Relaxed structures: I41/a NbO2(101) on P63mc CdSe(11-20)

1 cell of NbO2(101) on 2 of CdSe(11-20), with [1-1-1] along [1-101]; the film is strained by +3.0% and +0.4% in the plane and −1.2% along its normal. The learned potential PET-MAD placed the film on the substrate, for up to three pairs of terminations. DFT then relaxed up to 6 Å on each side of the interface, with the rest of the substrate held and the rest of the film rigid, and the same atoms of each slab alone.

The interface (44 Cd, 80 Nb, 160 O and 44 Se atoms), relaxed in r2SCAN+rVV10:
328
Lattice="7.0487 7.4971 0 -7.0487 7.4971 0 0 0 64" pbc="T T F"
Se 0.739 2.359 7
Se -2.785 5.131 7
Se 4.264 5.131 7
Se 0.739 9.856 7
Cd -0.38 4.565 7.695
Cd -3.907 10.423 7.697
Cd 3.142 10.423 7.697
Cd -0.38 12.062 7.695
Cd -0.022 1.241 9.242
Cd -3.549 6.252 9.241
Cd 3.5 6.252 9.241
Cd -0.022 8.738 9.242
Se 0.823 6.218 9.335
Se -2.7 8.772 9.336
Se 4.348 8.772 9.336
Se 0.823 13.715 9.335
Se 0.837 2.482 11.449
Se 0.837 9.98 11.449
Se -2.688 5.013 11.45
Cd -0.031 4.984 11.517
Se 4.361 5.013 11.45
Cd -3.556 10.008 11.516
Cd 3.493 10.008 11.516
Cd -0.031 12.481 11.517
Cd -0.002 1.25 13.636
Cd -3.526 6.248 13.636
Se 0.87 6.248 13.636
Cd 3.523 6.248 13.636
Se -2.654 8.747 13.636
Cd -0.002 8.747 13.636
Se 4.394 8.747 13.636
Se 0.87 13.745 13.636
Se 0.87 2.499 15.801
Se -2.654 4.998 15.801
Cd -0.002 4.998 15.801
Se 4.394 4.998 15.801
Cd -3.526 9.996 15.801
Se 0.87 9.996 15.801
Cd 3.523 9.996 15.801
Cd -0.002 12.495 15.801
Cd -0.002 1.25 17.965
Cd -3.526 6.248 17.965
Se 0.87 6.248 17.965
Cd 3.523 6.248 17.965
Se -2.654 8.747 17.965
Cd -0.002 8.747 17.965
Se 4.394 8.747 17.965
Se 0.87 13.745 17.965
Se 0.87 2.499 20.129
Se -2.654 4.998 20.129
Cd -0.002 4.998 20.129
Se 4.394 4.998 20.129
Cd -3.526 9.996 20.129
Se 0.87 9.996 20.129
Cd 3.523 9.996 20.129
Cd -0.002 12.495 20.129
Cd -0.002 1.25 22.293
Cd -3.526 6.248 22.293
Se 0.87 6.248 22.293
Cd 3.523 6.248 22.293
Se -2.654 8.747 22.293
Cd -0.002 8.747 22.293
Se 4.394 8.747 22.293
Se 0.87 13.745 22.293
Cd -0.137 4.989 24.345
Cd -0.091 12.418 24.328
Se 0.902 2.578 24.351
Se 0.865 9.983 24.432
Se 4.337 5 24.545
Cd -3.494 9.963 24.507
Cd 3.521 9.978 24.501
Se -2.746 5.016 24.566
Se 0.917 13.881 26.288
Cd -0.09 1.304 26.402
Se 0.9 6.347 26.373
Cd -0.104 8.766 26.574
Se -2.702 8.677 26.713
Se 4.36 8.676 26.686
Cd 3.497 6.164 26.834
Cd -3.572 6.144 26.909
Cd -0.389 12.616 28.072
Cd -0.334 5.031 28.182
Se 1.065 10.295 28.416
Se 0.891 2.514 28.527
Cd -3.458 9.927 28.907
Cd 3.761 9.761 29.01
Se -2.726 4.942 29.07
Se 4.296 5.004 29.077
O 0.937 13.276 29.807
O 0.955 5.787 29.89
O -4.018 7.936 30.408
O 2.88 8.02 30.428
O -1.021 7.846 30.459
Nb -6.184 7.788 30.647
O 6.112 7.877 30.623
Nb 1.051 7.778 30.689
Nb 1.046 11.636 30.749
Nb 1.094 4.128 30.82
O 4.477 10.105 31.128
O -2.569 10.107 31.202
O 0.834 9.73 31.314
O 1.103 2.189 31.42
Nb -2.514 8.219 31.509
O -0.569 4.458 31.828
O -0.473 12.039 31.845
O 2.524 11.979 31.873
Nb -2.483 4.488 32.027
O 2.585 4.557 31.988
Nb 4.503 8.399 31.995
Nb -2.471 11.983 32.029
O -5.965 6.762 32.346
O 0.954 6.855 32.449
O 4.491 6.442 32.501
O -2.537 6.489 32.604
Nb 0.781 8.817 33.14
Nb -5.883 8.73 33.178
O -3.975 8.752 33.24
O -1.142 8.792 33.204
O 2.914 8.811 33.25
O -0.98 1.27 33.269
Nb 0.994 4.981 33.276
Nb 1.017 12.597 33.448
O -2.503 11.151 33.811
O -2.545 3.705 33.9
O 0.975 3.134 34.013
O 0.981 10.718 34.012
Nb -2.374 5.642 34.446
Nb 4.419 5.639 34.444
Nb 4.477 9.24 34.479
O -4.475 5.711 34.627
O -0.44 5.696 34.617
O 2.466 5.674 34.585
O -0.547 13.236 34.608
Nb -2.564 9.361 34.786
O 0.984 8.165 35.117
O -6.067 8.185 35.204
O -2.522 7.514 35.382
O 4.506 7.531 35.419
Nb 1.029 13.822 35.753
O -1.137 2.53 35.944
O -4.133 10.002 35.931
O -0.987 10.011 35.906
O 3.021 10.018 35.957
Nb 0.781 2.586 36.07
Nb 1.036 6.458 36.051
Nb 1.098 10.096 36.09
O -2.518 5.013 36.487
O 4.53 5.022 36.514
O 0.979 4.511 36.63
O 0.987 12.065 36.757
Nb -2.577 10.661 37.082
O -4.567 6.889 37.309
O -0.556 6.862 37.276
O 2.583 6.877 37.276
O -0.41 14.367 37.318
Nb -2.563 3.315 37.42
Nb 4.727 6.939 37.424
Nb -2.645 6.951 37.438
O 0.959 1.678 37.852
O 4.553 8.868 37.978
O 0.958 9.238 37.981
O -2.509 8.928 38.107
Nb 1.092 3.657 38.515
Nb 1.021 7.298 38.538
Nb 0.775 11.169 38.538
O 3.017 3.712 38.649
O -1.141 11.23 38.649
O -0.99 3.743 38.696
O 2.92 11.22 38.671
Nb -6.017 7.449 38.879
O 4.509 6.041 39.208
O -2.531 6.095 39.326
O 0.983 13.081 39.441
O 0.983 5.597 39.473
Nb -2.587 4.153 39.906
Nb -2.328 8.022 39.886
Nb 4.401 8.012 39.87
O -4.464 8.094 40.038
O -0.411 8.069 40.01
O 2.479 8.083 40.006
O 6.492 8.085 40.044
Nb -2.579 11.784 40.207
O 0.973 10.567 40.539
O 0.964 3.085 40.582
O -2.503 9.93 40.796
O 4.536 9.945 40.834
Nb 1.029 1.236 41.17
O 2.916 4.912 41.348
O -0.987 12.419 41.324
O -4.027 4.928 41.375
O -1.137 4.938 41.362
Nb 0.781 4.994 41.487
Nb 1.036 8.866 41.469
Nb 1.098 12.504 41.507
O -2.518 7.421 41.905
O 4.53 7.429 41.931
O 0.979 6.919 42.047
O -6.061 6.976 42.174
Nb 4.472 5.572 42.5
O -0.41 1.78 42.735
O -4.567 9.297 42.727
O -0.556 9.27 42.694
O 2.583 9.285 42.693
Nb -2.563 5.723 42.838
Nb 4.726 9.347 42.841
Nb -2.645 9.359 42.856
O 0.959 4.086 43.27
O -2.495 3.779 43.396
O 0.958 11.646 43.399
O -2.509 11.336 43.525
Nb 1.092 6.064 43.932
Nb 1.021 9.706 43.956
Nb 0.775 13.577 43.956
O -4.129 6.131 44.089
O 3.017 6.12 44.066
O -0.99 6.151 44.113
O -1.141 13.638 44.067
Nb 1.031 2.36 44.297
O 4.509 8.449 44.625
O -2.531 8.503 44.743
O -6.065 7.992 44.858
O 0.983 8.005 44.891
Nb -2.647 2.923 45.287
Nb -2.587 6.561 45.324
Nb -2.328 10.43 45.303
O -0.411 10.477 45.428
O 2.478 10.491 45.423
O -0.557 2.996 45.461
O 2.585 3.005 45.456
Nb 4.47 6.695 45.625
O 0.964 5.493 46
O 0.973 12.975 45.957
O 4.546 4.841 46.213
O -2.512 4.856 46.252
Nb 1.029 3.644 46.588
O 6.061 7.33 46.742
O -4.028 7.336 46.792
O -1.137 7.346 46.779
O 2.916 7.32 46.766
Nb -5.951 7.415 46.925
Nb 0.781 7.402 46.905
Nb 1.036 11.274 46.887
O -2.518 9.829 47.322
O 4.53 9.837 47.349
O 0.979 9.326 47.465
O 0.987 1.887 47.592
Nb 4.472 7.979 47.917
O 2.481 4.207 48.144
O -0.556 11.678 48.112
O 2.583 11.693 48.111
O -0.41 4.188 48.153
Nb -2.322 4.258 48.259
Nb -2.563 8.131 48.256
Nb -2.645 11.766 48.273
O 0.959 6.494 48.687
O -2.495 6.187 48.813
O -6.091 6.557 48.816
O 4.539 6.247 48.942
Nb 0.775 0.991 49.373
Nb 1.092 8.472 49.35
Nb 1.021 12.114 49.373
O -4.129 8.539 49.507
O 3.017 8.528 49.484
O 5.908 8.549 49.484
O -0.99 8.559 49.531
Nb 1.031 4.768 49.714
O -2.539 3.36 50.043
O -2.531 10.911 50.161
O 0.983 2.903 50.276
O 0.983 10.413 50.308
Nb -2.647 5.331 50.705
Nb 4.721 5.341 50.721
Nb -2.587 8.969 50.742
O -4.57 5.402 50.841
O -0.411 12.885 50.845
O -0.557 5.404 50.879
O 2.585 5.413 50.874
Nb 4.47 9.103 51.042
O -6.076 7.886 51.374
O 0.964 7.901 51.417
O 4.514 7.248 51.7
O -2.504 7.277 51.731
Nb 1.021 6.071 52.001
O -1.015 2.241 52.144
O -3.997 9.755 52.211
O -1.142 9.774 52.203
O 2.95 9.75 52.156
Nb 1.056 2.287 52.337
Nb 0.823 9.774 52.309
Nb 1.018 13.722 52.386
O -2.544 12.242 52.728
O -2.505 4.744 52.751
O 0.981 11.755 52.815
O 0.991 4.284 52.934
Nb -2.558 2.916 53.352
Nb -2.575 10.467 53.509
O -4.46 6.575 53.586
O -0.442 6.574 53.59
O 2.459 6.583 53.588
O -0.586 14.072 53.584
Nb -2.339 6.612 53.732
Nb 4.376 6.588 53.75
O 0.978 1.461 54.193
O 0.969 8.925 54.164
O -2.46 8.581 54.273
O 4.48 8.588 54.283
Nb 0.976 10.914 54.602
Nb 0.96 3.446 54.672
O -0.992 3.389 54.908
O 2.933 10.931 54.868
O -0.963 10.955 54.904
O 2.917 3.355 54.97
Nb -6.044 6.983 54.999
Nb 1.01 7.138 55.327
O 0.998 5.286 55.582
O 0.99 12.742 55.596
O -2.469 5.759 55.813
O 4.458 5.8 55.82
Nb -2.561 3.804 55.907
Nb -2.538 11.319 55.961
Nb -2.567 7.831 56.091
Nb 4.586 7.846 56.097
O -4.406 7.668 56.174
O 6.419 7.686 56.198
O -0.516 7.66 56.3
O 2.523 7.69 56.298
O -2.456 9.78 56.981
O 4.463 9.836 57.006

The strained slab of I41/a NbO2(101) alone (80 Nb and 160 O atoms), relaxed in r2SCAN+rVV10:
240
Lattice="7.0487 7.4971 0 -7.0487 7.4971 0 0 0 40.32" pbc="T T F"
O 0.984 13.161 6.513
O 0.977 5.694 6.57
O -4.091 7.724 7.309
O -1.016 7.77 7.299
O 2.942 7.784 7.289
O 6.051 7.751 7.284
Nb -6.065 7.591 7.456
Nb 0.959 7.626 7.457
Nb 0.971 4.125 7.57
Nb 0.987 11.68 7.609
O 1.002 2.143 7.771
O 0.959 9.688 7.833
O -2.574 10.101 8.035
O 4.522 10.103 8.027
Nb -2.557 8.279 8.302
Nb 4.502 8.272 8.251
O -0.616 4.555 8.605
O 2.568 4.577 8.592
O -0.606 12.033 8.623
O 2.583 12.017 8.633
Nb -2.543 4.474 8.93
Nb -2.54 11.995 8.894
O 0.978 6.847 9.262
O -6.106 6.857 9.271
O -2.528 6.497 9.421
O 4.496 6.509 9.403
Nb 1.12 1.327 9.818
Nb 0.782 8.815 9.836
O -4.033 8.799 9.936
O -1.115 8.805 9.939
O -1.192 1.316 9.994
Nb 1.001 4.977 10.05
O 3.116 8.816 9.982
Nb 0.991 12.513 10.19
O -2.577 11.135 10.613
O -2.527 3.697 10.742
O 0.917 3.169 10.787
O 1.008 10.647 10.787
Nb 4.436 5.658 11.244
Nb 4.471 9.224 11.226
Nb -2.399 5.665 11.259
O -4.511 5.613 11.38
O 2.441 5.608 11.359
O -0.43 5.658 11.352
O -0.55 13.065 11.401
Nb -2.579 9.363 11.547
O 1 8.136 11.813
O -6.111 8.152 11.849
O -2.562 7.514 12.138
O 4.515 7.538 12.194
Nb 1.018 13.799 12.512
O -1.148 2.506 12.703
O -4.144 9.978 12.69
O -0.998 9.988 12.665
O 3.01 9.994 12.716
Nb 0.77 2.563 12.829
Nb 1.026 6.434 12.81
Nb 1.087 10.073 12.849
O -2.529 4.99 13.246
O 4.519 4.998 13.273
O 0.968 4.487 13.389
O 0.977 12.042 13.516
Nb -2.588 10.637 13.841
O -0.567 6.838 14.035
O 2.572 6.854 14.034
O -4.578 6.865 14.068
O -0.42 14.343 14.077
Nb -2.574 3.291 14.179
Nb -2.655 6.927 14.197
Nb 4.716 6.916 14.183
O 0.948 1.655 14.611
O 4.542 8.845 14.737
O 0.947 9.214 14.74
O -2.52 8.905 14.866
Nb 1.081 3.633 15.274
Nb 1.01 7.274 15.297
Nb 0.764 11.146 15.297
O 3.006 3.688 15.408
O -1.152 11.207 15.408
O 2.909 11.197 15.43
O -1.001 3.72 15.454
Nb -6.028 7.425 15.638
O 4.499 6.018 15.967
O -2.542 6.072 16.085
O 0.972 5.574 16.232
O 0.972 13.058 16.2
Nb -2.339 7.999 16.645
Nb 4.39 7.988 16.628
Nb -2.598 4.13 16.665
O -0.422 8.045 16.769
O -4.475 8.071 16.797
O 2.468 8.059 16.765
O 6.481 8.061 16.803
Nb -2.589 11.761 16.966
O 0.953 3.061 17.341
O 0.962 10.544 17.298
O -2.514 9.906 17.555
O 4.526 9.921 17.593
Nb 1.018 1.212 17.929
O -4.038 4.905 18.134
O -1.148 4.914 18.121
O 2.905 4.889 18.107
O -0.998 12.395 18.083
Nb 0.77 4.971 18.246
Nb 1.026 8.842 18.228
Nb 1.087 12.481 18.266
O -2.529 7.398 18.663
O 4.519 7.406 18.69
O 0.968 6.895 18.806
O -6.072 6.952 18.933
Nb 4.461 5.548 19.259
O -0.42 1.757 19.494
O -0.567 9.246 19.453
O -4.578 9.273 19.486
O 2.572 9.262 19.452
Nb -2.574 5.699 19.597
Nb -2.655 9.335 19.615
Nb 4.716 9.324 19.6
O 0.948 4.062 20.028
O -2.506 3.755 20.155
O 0.947 11.622 20.158
O -2.52 11.313 20.283
Nb 1.081 6.041 20.691
Nb 1.01 9.682 20.715
Nb 0.764 13.554 20.715
O -4.14 6.107 20.848
O 3.006 6.096 20.826
O -1.152 13.614 20.826
O -1.001 6.128 20.872
Nb 1.02 2.336 21.056
O 4.498 8.425 21.384
O -2.541 8.48 21.502
O -6.076 7.968 21.617
O 0.972 7.982 21.65
Nb -2.658 2.899 22.046
Nb -2.598 6.538 22.083
Nb -2.339 10.406 22.062
O -0.568 2.972 22.22
O 2.574 2.982 22.215
O -0.422 10.453 22.187
O 2.468 10.467 22.182
Nb 4.459 6.672 22.384
O 0.962 12.952 22.716
O 0.953 5.469 22.759
O -2.523 4.832 23.01
O -2.514 12.314 22.972
Nb 1.018 3.62 23.347
O -1.148 7.322 23.538
O 2.905 7.297 23.525
O 6.051 7.306 23.5
O -4.038 7.313 23.551
Nb 1.026 11.25 23.646
Nb -5.962 7.391 23.684
Nb 0.77 7.379 23.664
O -2.529 9.806 24.081
O 4.519 9.814 24.108
O 0.968 9.303 24.224
O 0.977 1.863 24.351
Nb 4.461 7.956 24.677
O -0.42 4.165 24.912
O 2.47 4.184 24.903
O -0.567 11.654 24.871
O 2.572 11.67 24.87
Nb -2.333 4.234 25.018
Nb -2.574 8.107 25.015
Nb -2.655 11.743 25.032
O 0.948 6.47 25.446
O -2.506 6.163 25.573
O -6.102 6.533 25.576
O 4.528 6.223 25.701
Nb 0.764 0.967 26.133
Nb 1.081 8.449 26.109
Nb 1.01 12.09 26.132
O 3.006 8.504 26.243
O 5.897 8.525 26.243
O -4.14 8.515 26.265
O -1.001 8.536 26.29
Nb 1.021 4.744 26.473
O -2.55 3.336 26.802
O -2.542 10.887 26.92
O 0.972 2.879 27.035
O 0.972 10.39 27.067
Nb -2.658 5.307 27.464
Nb 4.71 5.317 27.48
Nb -2.598 8.945 27.5
O -4.581 5.378 27.6
O -0.568 5.38 27.638
O 2.574 5.389 27.633
O -0.422 12.861 27.604
Nb 4.459 9.08 27.801
O -6.087 7.862 28.133
O 0.953 7.877 28.176
O 4.503 7.224 28.459
O -2.515 7.254 28.49
Nb 1.01 6.047 28.76
O -1.026 2.218 28.903
O 2.939 9.727 28.915
O -4.008 9.731 28.97
O -1.153 9.75 28.962
Nb 1.045 2.263 29.096
Nb 0.812 9.75 29.067
Nb 1.007 13.699 29.145
O -2.516 4.72 29.509
O -2.555 12.219 29.487
O 0.97 11.731 29.574
O 0.98 4.26 29.693
Nb -2.568 2.892 30.111
O -4.471 6.551 30.345
O -0.452 6.55 30.349
O 2.448 6.56 30.347
Nb -2.586 10.444 30.268
O -0.597 14.049 30.343
Nb -2.35 6.589 30.491
Nb 4.365 6.564 30.509
O 0.958 8.902 30.923
O 0.968 1.437 30.952
O -2.471 8.557 31.032
O 4.469 8.564 31.042
Nb 0.949 3.422 31.431
Nb 0.965 10.89 31.361
O 2.922 10.908 31.627
O 2.906 3.331 31.729
O -1.003 3.365 31.667
O -0.974 10.931 31.663
Nb -6.054 6.959 31.758
Nb 0.999 7.115 32.086
O 0.987 5.263 32.341
O 0.979 12.719 32.354
O -2.48 5.735 32.572
O 4.447 5.777 32.579
Nb -2.572 3.781 32.666
Nb -2.549 11.295 32.72
O -4.417 7.645 32.933
Nb -2.578 7.808 32.85
Nb 4.576 7.823 32.856
O 6.408 7.662 32.957
O -0.527 7.636 33.059
O 2.512 7.667 33.057
O -2.467 9.757 33.74
O 4.452 9.812 33.765
